Relaxed surfaces of WMoN4H4 (P-6m2)

Miller indices refer to the conventional cell with roughly a = 2.9 Å, c = 11.7 Å. A slab's termination, or an adsorbate's site, needn't be the most stable one. Unless it was free, the lattice is the bulk crystal's, which may come from another functional.

A (0001) slab (4 H, 1 Mo, 4 N and 1 W atoms), relaxed in r2SCAN+rVV10 with the first 4 atoms held:
10
Lattice="2.9251 0 0 -1.4626 2.5332 0 0 0 24.5853" pbc="T T F"
N 0 1.689 10.81
H 0 1.689 11.823
H 0 0 12.773
N 0 0 13.787
H 0 1.689 7.372
N 0 1.689 8.384
W 0 0 9.596
Mo 0 1.689 14.994
N 0 0 16.199
H 0 0 17.213

A (0001) slab (8 H, 2 Mo, 8 N and 2 W atoms), relaxed in r2SCAN+rVV10 with the first 12 atoms held:
20
Lattice="2.9251 0 0 -1.4626 2.5332 0 0 0 35.3805" pbc="T T F"
H 0 1.689 11.823
H 0 0 12.773
N 0 0 13.787
Mo 0 1.689 14.994
N 0 0 16.201
H 0 0 17.215
H 0 1.689 18.165
N 0 1.689 19.178
W 0 0 20.392
N 0 1.689 21.606
H 0 1.689 22.618
H 0 0 23.568
H 0 1.689 7.372
N 0 1.689 8.384
W 0 0 9.596
N 0 1.689 10.81
N 0 0 24.582
Mo 0 1.689 25.789
N 0 0 26.995
H 0 0 28.008
